Relaxed surfaces of RuIr3Ge4Na4 (P-42m)

Miller indices refer to the conventional cell with roughly a = 5.8 Å, c = 6.9 Å. A slab's termination, or an adsorbate's site, needn't be the most stable one. Unless it was free, the lattice is the bulk crystal's, which may come from another functional.

A (001) slab (8 Ge, 6 Ir, 8 Na and 2 Ru atoms), relaxed in RPBE:
24
Lattice="5.9267 0 0 0 5.9267 0 0 0 26.7511" pbc="T T F"
Na 1.499 1.499 7.474
Na 4.428 4.428 7.474
Ge 4.46 1.467 8.458
Ge 1.467 4.46 8.458
Ru 0 0 9.821
Ir 2.963 0 9.825
Ir 0 2.963 9.825
Ir 2.963 2.963 9.828
Ge 1.465 1.465 11.193
Ge 4.462 4.462 11.193
Na 4.431 1.496 12.258
Na 1.496 4.431 12.258
Na 1.496 1.496 14.493
Na 4.431 4.431 14.493
Ge 4.462 1.465 15.558
Ge 1.465 4.462 15.558
Ru 0 0 16.93
Ir 2.963 0 16.926
Ir 0 2.963 16.926
Ir 2.963 2.963 16.923
Ge 1.467 1.467 18.293
Ge 4.46 4.46 18.293
Na 4.428 1.499 19.277
Na 1.499 4.428 19.277

A (001) slab with H added as an adsorbate (8 Ge, 1 H, 6 Ir, 8 Na and 2 Ru atoms), relaxed in RPBE with the first 16 atoms held:
25
Lattice="5.9267 0 0 0 5.9267 0 0 0 26.7511" pbc="T T F"
Na 1.499 1.499 6.224
Na 4.428 4.428 6.224
Ge 4.46 1.467 7.208
Ge 1.467 4.46 7.208
Ru 0 0 8.571
Ir 2.963 0 8.575
Ir 0 2.963 8.575
Ir 2.963 2.963 8.578
Ge 1.465 1.465 9.943
Ge 4.462 4.462 9.943
Na 4.431 1.496 11.008
Na 1.496 4.431 11.008
Na 1.496 1.496 13.243
Na 4.431 4.431 13.243
Ge 4.462 1.465 14.308
Ge 1.465 4.462 14.308
Ru 0.043 0.043 15.665
Ir 2.922 0.042 15.667
Ir 0.042 2.922 15.667
Ir 2.921 2.921 15.661
Ge 4.461 4.461 16.822
Ge 1.463 1.463 17.134
Na 4.428 1.503 17.983
Na 1.503 4.428 17.983
H 4.366 4.366 18.47

A (001) slab with H added as an adsorbate (8 Ge, 1 H, 6 Ir, 8 Na and 2 Ru atoms), relaxed in RPBE with the first 16 atoms held:
25
Lattice="5.9267 0 0 0 5.9267 0 0 0 26.7511" pbc="T T F"
Na 1.499 1.499 6.224
Na 4.428 4.428 6.224
Ge 4.46 1.467 7.208
Ge 1.467 4.46 7.208
Ru 0 0 8.571
Ir 2.963 0 8.575
Ir 0 2.963 8.575
Ir 2.963 2.963 8.578
Ge 1.465 1.465 9.943
Ge 4.462 4.462 9.943
Na 4.431 1.496 11.008
Na 1.496 4.431 11.008
Na 1.496 1.496 13.243
Na 4.431 4.431 13.243
Ge 4.462 1.465 14.308
Ge 1.465 4.462 14.308
Ir 2.963 2.963 15.59
Ru 0 0 15.743
Ir 2.963 0 15.667
Ir 0 2.963 15.667
Ge 1.52 1.52 17.042
Ge 4.406 4.406 17.042
H 0 0 17.346
Na 4.369 1.558 18.043
Na 1.558 4.369 18.043

A (001) slab with CO added as an adsorbate (1 C, 8 Ge, 6 Ir, 8 Na, 1 O and 2 Ru atoms), relaxed in RPBE with the first 16 atoms held:
26
Lattice="5.9267 0 0 0 5.9267 0 0 0 26.7511" pbc="T T F"
Na 1.499 1.499 6.224
Na 4.428 4.428 6.224
Ge 4.46 1.467 7.208
Ge 1.467 4.46 7.208
Ru 0 0 8.571
Ir 2.963 0 8.575
Ir 0 2.963 8.575
Ir 2.963 2.963 8.578
Ge 1.465 1.465 9.943
Ge 4.462 4.462 9.943
Na 4.431 1.496 11.008
Na 1.496 4.431 11.008
Na 1.496 1.496 13.243
Na 4.431 4.431 13.243
Ge 4.462 1.465 14.308
Ge 1.465 4.462 14.308
Ru 0 0.001 15.673
Ir 0 2.961 15.666
Ir 2.966 2.965 15.662
Ir 2.966 5.925 15.666
Ge 1.473 1.469 17.011
Ge 4.46 4.455 17.014
Na 1.498 4.432 18.016
Na 4.444 1.487 18.058
C 3.39 2.378 20.286
O 2.84 2.909 21.143

A (001) slab with CO added as an adsorbate (1 C, 8 Ge, 6 Ir, 8 Na, 1 O and 2 Ru atoms), relaxed in RPBE with the first 16 atoms held:
26
Lattice="5.9267 0 0 0 5.9267 0 0 0 26.7511" pbc="T T F"
Na 1.499 1.499 6.224
Na 4.428 4.428 6.224
Ge 4.46 1.467 7.208
Ge 1.467 4.46 7.208
Ru 0 0 8.571
Ir 2.963 0 8.575
Ir 0 2.963 8.575
Ir 2.963 2.963 8.578
Ge 1.465 1.465 9.943
Ge 4.462 4.462 9.943
Na 4.431 1.496 11.008
Na 1.496 4.431 11.008
Na 1.496 1.496 13.243
Na 4.431 4.431 13.243
Ge 4.462 1.465 14.308
Ge 1.465 4.462 14.308
Ir 2.964 0.001 15.669
Ru 5.925 0 15.672
Ir 2.964 2.961 15.667
Ir 5.926 2.963 15.66
Ge 1.461 1.47 17.009
Ge 4.462 4.454 17.009
Na 1.501 4.436 18.017
Na 4.425 1.489 18.062
C 5.543 2.656 20.154
O 0.232 3.296 20.888
